Relaxed point defects in Ti5Si (R32)

Each is one defect in a periodic cell, named by the atoms that it adds and removes. Nearby atoms may have rearranged, and its site needn't be the most stable one. Unless it was free, the lattice is the bulk crystal's, which may come from another functional.

One interstitial O atom (OSi8Ti40), relaxed in r2SCAN with the lattice free:
49
Lattice="5.2254 8.584 -0.144 5.2604 -8.6018 0.1458 -5.2381 -2.7083 -8.691" pbc="T T T"
Ti 3.287 -2.72 -8.686
Ti 1.066 4.158 -8.718
Ti 0.587 -6.987 -8.599
Ti -1.539 -0.123 -8.628
Ti -1.484 -8.694 -8.484
Ti 1.126 -4.365 -8.479
O 1.513 -2.523 -7.69
Ti 2.535 1.619 -6.81
Ti -0.206 -2.588 -6.708
Ti 5.188 -2.605 -6.736
Ti 2.552 -6.933 -6.64
Si 0.132 0.137 -6.558
Si -2.52 -4.176 -6.471
Si 0.173 -8.45 -6.395
Si 3.06 -4.31 -6.428
Ti -0.006 2.814 -6.36
Ti 2.519 -1.464 -6.298
Ti -2.76 -1.408 -6.29
Ti -0.131 -5.706 -6.245
Ti 1.139 -3.988 -4.466
Ti -1.526 0.317 -4.481
Ti 3.696 0.342 -4.486
Ti 1.063 4.67 -4.53
Ti 0.574 -1.379 -4.365
Ti 3.137 2.937 -4.421
Ti 5.794 -1.349 -4.336
Ti 1.083 1.211 -4.297
Ti 3.689 5.525 -4.31
Ti 3.257 -5.695 -4.236
Ti 3.714 -3.073 -4.188
Ti 6.349 1.25 -4.224
Ti 5.081 3.022 -2.474
Ti 2.524 -1.297 -2.394
Ti 7.757 -1.277 -2.361
Ti 5.205 -5.57 -2.306
Si 0.197 -2.846 -2.157
Si 2.71 1.472 -2.211
Si 2.887 -7.147 -2.057
Si 5.413 -2.81 -2.113
Ti -0.044 -0.093 -1.979
Ti 5.037 -0.064 -2.036
Ti 2.509 4.237 -2.029
Ti 2.522 -4.413 -1.898
Ti 6.322 1.64 -0.271
Ti 3.723 5.994 -0.231
Ti 3.707 -2.593 -0.065
Ti 1.072 1.73 -0.12
Ti 5.81 4.27 -0.096
Ti 3.136 0.001 0

One interstitial N atom (NSi12Ti60), relaxed in r2SCAN with the lattice free:
73
Lattice="4.9846 8.6335 0 5.1462 -8.7268 0.0279 0.1252 -17.3393 -13.2711" pbc="T T T"
Ti 3.584 -14.729 -13.257
Ti 3.671 -23.321 -13.241
Ti 1.348 -19.086 -13.229
Ti 2.608 -12.958 -11.279
Ti 5.201 -17.358 -11.243
Ti 7.663 -13.057 -11.227
Ti 5.059 -8.842 -11.237
Si 5.084 -5.848 -11.066
Si 2.727 -18.817 -11.019
Si 7.725 -18.815 -11.027
Si 5.161 -14.46 -11.043
Ti 2.606 -15.953 -10.873
Ti 5.243 -20.292 -10.826
Ti 7.703 -15.958 -10.811
Ti 5.171 -11.675 -10.78
Ti 3.638 -14.202 -8.851
Ti 3.152 -11.572 -8.86
Ti 5.64 -7.268 -8.851
Ti 6.224 -18.561 -8.818
Ti 3.687 -17.636 -8.812
Ti 5.711 -15.935 -8.839
Ti 1.11 -13.283 -8.839
Ti 6.182 -13.338 -8.798
Ti 8.223 -11.625 -8.826
Ti 6.15 -9.898 -8.814
Ti 3.595 -8.955 -8.808
Ti 3.581 -5.519 -8.847
Ti 5.128 -11.633 -6.827
Ti 2.554 -7.254 -6.847
Ti 7.624 -7.304 -6.823
Ti 5.053 -2.949 -6.839
Si 5.211 -17.389 -6.616
Si 2.64 -13.03 -6.625
Si 5.135 -8.709 -6.625
Si 2.564 -4.349 -6.634
Ti 5.179 -14.533 -6.411
Ti 2.605 -10.177 -6.424
Ti 7.685 -10.217 -6.404
Ti 5.106 -5.851 -6.428
Ti 5.586 -1.483 -4.453
Ti 3.647 -11.857 -4.39
Ti 5.692 -10.165 -4.443
Ti 8.674 -8.459 -4.403
Ti 3.597 -8.424 -4.436
Ti 6.13 -7.551 -4.4
Ti 1.065 -7.493 -4.425
Ti 3.112 -5.793 -4.438
Ti 8.17 -5.848 -4.411
Ti 1.043 -4.058 -4.432
Ti 6.111 -4.118 -4.399
Ti 3.573 -3.189 -4.411
Ti 7.532 -1.527 -2.47
Ti 5.11 -5.887 -2.377
Ti 2.557 -1.476 -2.44
Ti 5.018 2.861 -2.424
Si 7.638 -7.323 -2.184
Si 2.569 -7.215 -2.231
Si 0.072 -2.885 -2.223
Si 5.125 -2.928 -2.208
Ti 5.057 -8.842 -2.013
Ti 7.703 -4.388 -1.972
Ti 2.595 -4.343 -2.008
Ti 5.09 -0.06 -2.023
Ti 5.681 -4.429 0.006
Ti 3.669 -2.666 0.014
Ti 6.124 -1.769 0.018
Ti 3.181 -0.016 -0.009
Ti 8.01 0.09 -0.022
Ti 0.872 1.506 -0.004
Ti 5.991 1.748 0.007
Ti 5.54 4.323 0.003
Ti 3.611 6.25 -0.004
N 4.743 8.211 -0.004

One interstitial C atom (CSi12Ti60), relaxed in r2SCAN with the lattice free:
73
Lattice="10.0231 0.0829 -0.0243 4.9398 -8.7393 -0.0386 -14.9308 8.6164 -13.2433" pbc="T T T"
Ti -6.983 -0.098 -13.263
Ti -3.982 1.661 -13.28
Ti -4.43 4.293 -13.273
C -5.736 7.25 -12.124
Ti -4.9 -0.071 -11.288
Ti -2.426 4.365 -11.286
Ti 0.098 0.062 -11.209
Ti -7.462 4.256 -11.231
Si -9.978 2.824 -11.058
Si -4.977 2.846 -11.055
Si -7.42 7.142 -11.071
Si -2.429 7.247 -11.063
Ti -2.464 1.493 -10.862
Ti -9.968 5.776 -10.859
Ti -7.442 1.413 -10.846
Ti -5.022 5.811 -10.808
Ti -4.019 -1.26 -8.868
Ti 0.997 -1.206 -8.854
Ti -6.516 -0.37 -8.883
Ti -1.514 -0.317 -8.876
Ti -1.472 3.163 -8.861
Ti -3.966 4.032 -8.866
Ti 1.029 4.105 -8.872
Ti -2.014 -2.982 -8.843
Ti -4.467 1.385 -8.829
Ti 0.557 1.456 -8.816
Ti -6.481 3.122 -8.828
Ti -1.93 5.8 -8.831
Ti 0.023 -2.945 -6.88
Ti 5.025 -2.883 -6.884
Ti 2.569 1.478 -6.855
Ti -2.454 1.441 -6.846
Si 5.01 0.005 -6.665
Si -0.007 -0.035 -6.65
Si -2.472 4.332 -6.64
Si 2.54 4.378 -6.645
Ti 2.506 -1.426 -6.463
Ti -2.517 -1.456 -6.442
Ti -4.977 2.893 -6.426
Ti 0.027 2.956 -6.441
Ti 0.953 -4.134 -4.463
Ti 5.957 -4.085 -4.481
Ti -1.542 -3.245 -4.482
Ti 3.453 -3.201 -4.493
Ti 0.995 1.184 -4.474
Ti 5.999 1.213 -4.469
Ti 0.501 -1.486 -4.43
Ti 5.503 -1.444 -4.437
Ti -1.521 0.243 -4.436
Ti 3.491 0.284 -4.441
Ti -1.971 2.881 -4.407
Ti 3.049 2.927 -4.426
Ti 4.978 -5.809 -2.478
Ti 9.994 -5.757 -2.46
Ti 7.527 -1.409 -2.48
Ti 2.522 -1.429 -2.442
Si 4.945 -2.92 -2.263
Si 9.984 -2.884 -2.275
Si 2.505 1.476 -2.224
Si 7.515 1.503 -2.231
Ti 7.413 -4.344 -2.1
Ti 0.018 0.079 -2.083
Ti 2.454 -4.348 -2.042
Ti 5.009 0.08 -2.035
Ti 8.449 -6.065 -0.053
Ti 13.46 -6.029 -0.071
Ti 8.364 -2.755 -0.128
Ti 5.923 -1.699 -0.083
Ti 10.903 -1.62 -0.093
Ti 5.938 -6.99 -0.042
Ti 5.456 -4.353 -0.037
Ti 3.423 -2.619 -0.036
Ti 8.06 -0.003 -0.023

One interstitial H atom (HSi12Ti60, net moment 0.4 μB), relaxed in r2SCAN with the lattice free:
73
Lattice="5.04 8.7295 0 5.04 -8.7295 0 0 -17.4591 -13.2694" pbc="T T T"
H 5.041 -11.642 -12.478
Ti 5.041 -17.462 -11.261
Ti 2.507 -13.09 -11.27
Ti 7.562 -13.113 -11.27
Ti 5.055 -8.724 -11.27
Si 5.041 -23.282 -11.07
Si 5.046 -14.538 -11.066
Si 2.531 -10.199 -11.066
Si 7.546 -10.19 -11.066
Ti 5.033 -20.378 -10.862
Ti 2.52 -15.997 -10.862
Ti 7.571 -16.011 -10.862
Ti 5.041 -11.642 -10.702
Ti 6.033 -18.642 -8.857
Ti 3.524 -17.731 -8.857
Ti 5.567 -16.013 -8.857
Ti 3.524 -14.272 -8.855
Ti 8.077 -11.642 -8.855
Ti 3.523 -9.013 -8.855
Ti 5.564 -7.271 -8.855
Ti 3.525 -5.551 -8.855
Ti 6.034 -4.646 -8.855
Ti 6.052 -13.395 -8.837
Ti 3.018 -11.641 -8.837
Ti 6.053 -9.891 -8.837
Ti 5.041 -11.642 -6.87
Ti 2.52 -7.275 -6.848
Ti 7.559 -7.28 -6.848
Ti 5.044 -2.913 -6.848
Si 5.041 -17.462 -6.642
Si 5.035 -8.726 -6.64
Si 2.529 -4.366 -6.64
Si 7.559 -4.376 -6.64
Ti 5.039 -14.56 -6.433
Ti 2.516 -10.182 -6.433
Ti 7.569 -10.185 -6.433
Ti 5.041 -5.823 -6.431
Ti 6.042 -12.82 -4.439
Ti 3.521 -11.92 -4.439
Ti 5.561 -10.187 -4.439
Ti 3.519 -8.456 -4.433
Ti 8.56 -8.455 -4.433
Ti 1.002 -7.554 -4.433
Ti 6.04 -7.553 -4.429
Ti 3.043 -5.822 -4.429
Ti 8.083 -5.824 -4.433
Ti 6.041 -4.092 -4.429
Ti 3.522 -3.188 -4.433
Ti 5.562 -1.459 -4.433
Ti 5.041 -5.823 -2.422
Ti 2.521 -1.451 -2.431
Ti 7.555 -1.461 -2.431
Ti 5.047 2.903 -2.431
Si 5.041 -11.642 -2.234
Si 2.521 -7.283 -2.222
Si 7.566 -7.275 -2.222
Si 5.037 -2.91 -2.222
Ti 5.041 -8.731 -2.016
Ti 2.522 -4.368 -2.016
Ti 7.56 -4.369 -2.016
Ti 5.041 -0.003 -2.024
Ti 6.041 -7.006 -0.011
Ti 3.516 -6.097 -0.011
Ti 5.566 -4.365 -0.011
Ti 3.517 -2.634 -0.013
Ti 8.519 -2.627 -0.04
Ti 1.03 -1.702 -0.04
Ti 6.02 -1.722 -0.005
Ti 3.063 0.009 -0.005
Ti 8.082 -0.007 -0.013
Ti 6.041 1.705 -0.005
Ti 3.525 2.633 -0.013
Ti 5.575 4.321 -0.04

One interstitial B atom (BSi12Ti60), relaxed in r2SCAN with the lattice free:
73
Lattice="5.3206 8.5834 -0.1642 5.342 -8.5977 0.1476 0.0428 -16.945 -12.599" pbc="T T T"
Ti 3.842 -14.485 -12.577
Ti 6.453 -10.108 -12.633
Ti 6.012 -21.256 -12.492
Ti 9.167 -14.345 -12.478
Ti 6.535 -18.691 -12.24
Ti 2.839 -12.718 -10.89
Ti 5.274 -8.245 -10.861
Ti 7.791 -12.601 -10.779
Ti 5.139 -16.846 -10.692
Si 3.152 -9.831 -10.569
Si 0.291 -14.194 -10.525
Si 5.519 -14.148 -10.534
Si 2.801 -18.45 -10.419
Ti 7.868 -15.751 -10.266
Ti 5.361 -11.418 -10.333
Ti 4.912 -20.119 -10.217
Ti 2.576 -15.725 -10.245
B 1.643 -11.151 -10.105
Ti 9.143 -13.899 -8.571
Ti 6.478 -18.178 -8.52
Ti 3.795 -13.929 -8.497
Ti 3.331 -11.288 -8.451
Ti 6.44 -9.577 -8.535
Ti 5.93 -6.982 -8.484
Ti 1.157 -12.89 -8.358
Ti 8.484 -11.322 -8.395
Ti 5.893 -15.616 -8.347
Ti 9.09 -8.732 -8.299
Ti 6.442 -13.05 -8.196
Ti 3.825 -8.67 -8.222
Ti 2.522 -6.87 -6.558
Ti 7.872 -6.891 -6.583
Ti 5.186 -2.606 -6.647
Ti 5.211 -11.188 -6.48
Si 2.928 -4.19 -6.378
Si 2.863 -12.755 -6.264
Si 0.248 -8.488 -6.309
Si 5.617 -8.455 -6.287
Ti 2.527 -10.056 -6.067
Ti 5.225 -5.748 -6.147
Ti 5.175 -14.376 -5.98
Ti 7.87 -10.083 -6.031
Ti 3.793 -8.244 -4.359
Ti 6.453 -3.945 -4.405
Ti 6.457 -12.567 -4.283
Ti 9.123 -8.259 -4.349
Ti 5.893 -1.363 -4.284
Ti 3.245 -5.657 -4.21
Ti 8.542 -5.664 -4.237
Ti 6.456 1.216 -4.157
Ti 5.885 -9.962 -4.134
Ti 3.805 -3.074 -4.05
Ti 9.1 -3.076 -4.1
Ti 6.444 -7.356 -3.997
Ti 5.184 3.006 -2.486
Ti 2.512 -1.269 -2.39
Ti 7.863 -1.227 -2.372
Ti 5.2 -5.5 -2.28
Si 2.91 1.413 -2.216
Si 0.236 -2.872 -2.134
Si 5.66 -2.836 -2.082
Si 2.954 -7.131 -2.03
Ti 2.492 -4.455 -1.865
Ti 5.18 -0.178 -1.914
Ti 5.212 -8.746 -1.776
Ti 7.9 -4.481 -1.842
Ti 3.784 -2.663 -0.182
Ti 9.135 -2.605 -0.185
Ti 6.454 1.642 -0.235
Ti 6.462 -6.896 -0.091
Ti 5.839 4.238 -0.118
Ti 3.18 -0.071 -0.02
Ti 8.574 -0.024 -0.013

One interstitial He atom (HeSi12Ti60), relaxed in r2SCAN with the lattice free:
73
Lattice="-4.93 -8.9946 -0.2639 -10.2547 0.2279 -0.2638 14.8372 8.566 -12.1586" pbc="T T T"
Ti 0.634 1.62 -12.319
Ti 3.085 6.173 -12.322
Ti 5.778 1.496 -12.221
Ti 8.238 6.013 -12.052
Ti -0.492 -0.486 -10.897
Ti 4.631 -0.588 -10.769
Ti 1.928 3.912 -10.801
Ti 7.138 3.905 -10.64
Si 2.077 -1.322 -10.536
Si 7.152 -1.365 -10.402
Si 4.605 3.046 -10.402
He 3.214 5.452 -10.4
Si 9.652 3.051 -10.269
Ti 2.594 1.282 -10.164
Ti 7.74 1.207 -10.035
Ti 5.194 5.797 -10.004
Ti 10.213 5.694 -9.908
Ti 0.219 1.384 -8.752
Ti 5.361 1.255 -8.583
Ti -1.723 -0.457 -8.498
Ti 7.825 5.771 -8.486
Ti 2.657 5.925 -8.484
Ti 3.409 -0.576 -8.363
Ti 0.756 4.027 -8.378
Ti -4.308 -1.223 -8.256
Ti 5.888 3.906 -8.237
Ti 0.849 -1.345 -8.149
Ti -1.817 3.267 -8.131
Ti 3.312 3.149 -8.034
Ti -5.391 -3.332 -6.834
Ti -0.286 -3.44 -6.699
Ti -2.939 1.174 -6.694
Ti 2.186 1.063 -6.57
Si -2.848 -4.247 -6.465
Si 2.274 -4.318 -6.351
Si -0.387 0.276 -6.349
Si 4.733 0.174 -6.204
Ti -2.351 -1.577 -6.121
Ti 2.783 -1.674 -5.992
Ti 0.109 2.925 -5.998
Ti 5.242 2.824 -5.867
Ti -4.722 -1.477 -4.684
Ti 0.406 -1.598 -4.55
Ti -2.258 3.02 -4.56
Ti -6.665 -3.326 -4.455
Ti 2.871 2.895 -4.413
Ti -1.534 -3.454 -4.323
Ti -4.208 1.178 -4.323
Ti -9.234 -4.094 -4.234
Ti 0.921 1.054 -4.191
Ti -4.111 -4.206 -4.096
Ti -6.778 0.411 -4.085
Ti -1.651 0.296 -3.962
Ti -10.359 -6.183 -2.779
Ti -5.233 -6.303 -2.653
Ti -7.88 -1.687 -2.648
Ti -2.75 -1.808 -2.525
Si -7.809 -7.067 -2.442
Si -2.69 -7.183 -2.295
Si -5.338 -2.582 -2.297
Si -0.189 -2.713 -2.181
Ti -7.306 -4.417 -2.076
Ti -4.839 0.077 -1.952
Ti -2.17 -4.528 -1.947
Ti 0.289 -0.052 -1.812
Ti -9.676 -4.348 -0.611
Ti -4.552 -4.463 -0.497
Ti -7.213 0.152 -0.515
Ti -11.619 -6.201 -0.409
Ti -2.079 0.064 -0.39
Ti -6.498 -6.295 -0.283
Ti -9.158 -1.696 -0.268
Ti -4.034 -1.792 -0.148

One interstitial Li atom (LiSi12Ti60, net moment 0.5 μB), relaxed in r2SCAN with the lattice free:
73
Lattice="10.1327 0.0144 -0.0123 5.0539 -8.7823 -0.0123 -15.1705 8.7587 -13.2036" pbc="T T T"
Ti -9.572 4.433 -13.199
Ti -4.561 4.359 -13.215
Ti -6.608 6.135 -13.17
Ti 0.094 0.073 -11.263
Ti -7.418 3.992 -11.318
Ti -2.62 4.423 -11.254
Ti -5.042 -0.054 -11.235
Si -2.268 -1.007 -11.032
Si -5.023 2.831 -11.017
Si -10.118 2.932 -11.019
Li -8.384 5.935 -11.019
Si -2.62 7.309 -11.034
Ti -7.522 1.388 -10.797
Ti -2.514 1.578 -10.8
Ti -5.109 5.85 -10.816
Ti -10.55 5.801 -10.721
Ti -4.045 -1.209 -8.881
Ti -1.98 -2.898 -8.798
Ti 2.927 -2.908 -8.796
Ti 0.962 -1.146 -8.821
Ti 3.525 -0.31 -8.848
Ti -4.554 1.433 -8.79
Ti 0.564 1.515 -8.83
Ti -6.597 3.181 -8.793
Ti -1.507 3.262 -8.828
Ti -4.108 4.092 -8.824
Ti -9.091 4.155 -8.84
Ti -1.498 -0.207 -8.743
Ti 5.038 -2.927 -6.864
Ti -0.01 -2.883 -6.819
Ti -2.546 1.507 -6.823
Ti 2.571 1.471 -6.826
Si 2.507 -4.387 -6.628
Si 7.584 -4.364 -6.628
Si 0.037 0.034 -6.597
Si 5.052 -0.024 -6.64
Ti -2.564 -1.452 -6.411
Ti 2.514 -1.444 -6.398
Ti 0.02 2.937 -6.416
Ti -5.073 2.955 -6.391
Ti 3.046 -5.84 -4.44
Ti 8.104 -5.835 -4.427
Ti 0.995 -4.101 -4.423
Ti 6.066 -4.09 -4.43
Ti -1.535 -3.205 -4.416
Ti 3.536 -3.197 -4.433
Ti 0.517 -1.457 -4.395
Ti 5.579 -1.448 -4.431
Ti -1.53 0.29 -4.418
Ti 3.538 0.295 -4.424
Ti -4.066 1.189 -4.441
Ti 1.006 1.202 -4.408
Ti 10.133 -5.843 -2.461
Ti 5.042 -5.827 -2.431
Ti 7.611 -1.462 -2.436
Ti 2.55 -1.446 -2.444
Si 2.519 -7.263 -2.25
Si 5.07 -2.912 -2.232
Si 10.094 -2.935 -2.22
Si 2.534 1.462 -2.22
Ti 2.496 -4.35 -2.021
Ti 7.587 -4.399 -1.996
Ti 0.033 0.018 -2.012
Ti 5.095 0.034 -2.029
Ti 13.211 -8.699 -0.117
Ti 8.659 -6.217 -0.064
Ti 11.105 -1.743 -0.058
Ti 6.087 -6.987 -0.019
Ti 11.167 -7.039 -0.039
Ti 3.538 -6.066 -0.018
Ti 3.508 -2.653 -0.042
Ti 6.067 -1.68 -0.049
Ti 3.052 -0.042 -0.011

One interstitial F atom (FSi12Ti60), relaxed in r2SCAN with the lattice free:
73
Lattice="10.2805 0.2085 -0.2445 4.9596 -9.0074 -0.2445 -14.9164 8.612 -12.1967" pbc="T T T"
Ti -1.805 -0.245 -12.434
Ti -8.846 1.531 -12.438
Ti -6.208 6.107 -12.439
Ti -6.907 -0.353 -12.194
Ti -4.249 4.254 -12.195
Ti -9.348 4.212 -12.137
Ti 0.742 -0.199 -10.891
Ti -4.566 -0.302 -10.773
Ti -1.873 4.337 -10.79
Ti -6.986 4.157 -10.66
F -1.224 0.183 -10.531
Si 0.219 2.682 -10.531
Si -5.065 2.354 -10.414
Si -2.383 6.95 -10.403
Si -7.63 6.685 -10.286
Ti -2.538 1.694 -10.171
Ti -7.583 1.489 -10.027
Ti -4.933 6.054 -10.045
Ti -10.142 5.979 -9.913
Ti -6.467 -0.61 -8.622
Ti -1.305 -0.535 -8.628
Ti -3.806 4.001 -8.623
Ti 1.266 -1.258 -8.482
Ti -3.883 -1.38 -8.378
Ti -1.205 3.264 -8.38
Ti -8.913 3.961 -8.436
Ti 3.21 -3.107 -8.236
Ti -6.361 3.14 -8.238
Ti -1.9 -3.22 -8.117
Ti 0.775 1.435 -8.094
Ti -4.399 1.288 -8.03
Ti 5.6 -3.029 -6.803
Ti 0.471 -3.138 -6.692
Ti 3.134 1.472 -6.69
Ti -1.997 1.355 -6.589
Si 5.089 -0.376 -6.468
Si -0.04 -0.486 -6.317
Si 2.611 4.127 -6.325
Si -2.545 3.997 -6.221
Ti 2.539 -1.255 -6.102
Ti -2.607 -1.355 -5.98
Ti 0.053 3.255 -5.98
Ti -5.095 3.144 -5.862
Ti 3.657 -3.357 -4.682
Ti -1.48 -3.455 -4.542
Ti 1.182 1.151 -4.549
Ti 6.239 -4.114 -4.433
Ti -3.957 1.048 -4.438
Ti 1.096 -4.22 -4.312
Ti 3.76 0.387 -4.308
Ti 8.186 -5.972 -4.183
Ti -1.377 0.291 -4.188
Ti 3.047 -6.07 -4.072
Ti 5.71 -1.462 -4.079
Ti 0.568 -1.565 -3.938
Ti 10.566 -5.889 -2.763
Ti 5.434 -5.996 -2.641
Ti 8.092 -1.388 -2.64
Ti 2.952 -1.502 -2.514
Si 10.052 -3.241 -2.397
Si 4.909 -3.344 -2.296
Si 7.561 1.27 -2.304
Si 2.416 1.133 -2.155
Ti 7.499 -4.125 -2.062
Ti 2.349 -4.219 -1.931
Ti 5.01 0.386 -1.928
Ti -0.146 0.287 -1.787
Ti 8.626 -6.234 -0.629
Ti 3.497 -6.281 -0.527
Ti 6.123 -1.708 -0.503
Ti 11.2 -6.993 -0.383
Ti 0.996 -1.827 -0.346
Ti 3.581 -2.6 -0.138

One interstitial P atom (PSi12Ti60, net moment 1.6 μB), relaxed in r2SCAN with the lattice free:
73
Lattice="-4.9286 -8.7366 -0.0434 -10.0304 0.0999 -0.0434 14.9018 8.6036 -13.3095" pbc="T T T"
Ti 3.322 2.56 -13.372
Ti 5.842 1.659 -13.343
Ti 10.819 1.722 -13.308
Ti 8.585 6.087 -13.334
Ti 7.664 8.652 -13.324
Ti 4.928 -0.128 -11.365
Ti 2.428 4.382 -11.357
Ti 7.378 4.266 -11.267
Ti 0.004 -0.067 -11.151
Si 7.511 -1.512 -11.126
Si 4.88 2.854 -11.089
Si 9.945 2.865 -11.083
Si 7.427 7.152 -11.052
Ti 2.5 1.424 -10.879
Ti 7.481 1.377 -10.909
Ti 9.972 5.729 -10.865
Ti 4.927 5.708 -10.79
Ti -2.01 -2.894 -8.952
Ti 3.034 -2.987 -8.906
Ti 5.977 -1.245 -8.885
Ti -1.563 -0.251 -8.888
Ti 3.459 -0.329 -8.908
Ti 5.461 1.395 -8.922
Ti 0.474 1.468 -8.902
Ti -1.582 3.204 -8.904
Ti 3.418 3.185 -8.866
Ti 5.933 4.02 -8.857
Ti 0.913 4.109 -8.905
Ti 0.973 -1.233 -8.845
Ti -0.008 -3.011 -6.916
Ti -5.006 -2.925 -6.934
Ti -2.569 1.448 -6.909
Ti 2.471 1.393 -6.893
Si -2.507 -4.364 -6.714
Si -0.041 0.001 -6.698
Si 4.972 -0.046 -6.683
Si -2.576 4.392 -6.698
Ti -2.503 -1.478 -6.504
Ti 2.551 -1.533 -6.481
Ti 4.975 2.838 -6.462
Ti -0.029 2.914 -6.488
Ti 0.521 -1.493 -4.552
Ti 1.01 -4.156 -4.491
Ti -3.998 -4.067 -4.475
Ti -6.508 -3.163 -4.54
Ti -1.505 -3.195 -4.489
Ti -4.527 -1.402 -4.531
Ti -1.569 0.289 -4.495
Ti -4.075 1.229 -4.491
Ti 0.939 1.194 -4.508
Ti -2.044 2.937 -4.493
Ti 2.958 2.903 -4.469
Ti 3.451 0.259 -4.445
Ti -7.467 -1.448 -2.607
Ti -10.007 -5.807 -2.532
Ti -4.993 -5.825 -2.488
Ti -2.543 -1.488 -2.518
Si -7.514 -7.214 -2.314
Si -9.968 -2.891 -2.344
Si -4.972 -2.834 -2.308
Ti -0.004 -0.072 -2.246
Si 2.422 1.441 -2.228
Ti -7.443 -4.291 -2.13
Ti -2.413 -4.366 -2.032
Ti -5.069 0.054 -2.04
Ti -6.961 -8.544 -0.089
Ti -9.624 -4.426 -0.063
Ti -4.418 -4.264 -0.053
Ti -11.385 -2.346 -0.073
Ti -6.578 -5.883 -0.044
Ti -8.577 -2.421 -0.044
Ti -3.938 -1.632 -0.025
P -9.739 -0.408 -0.044
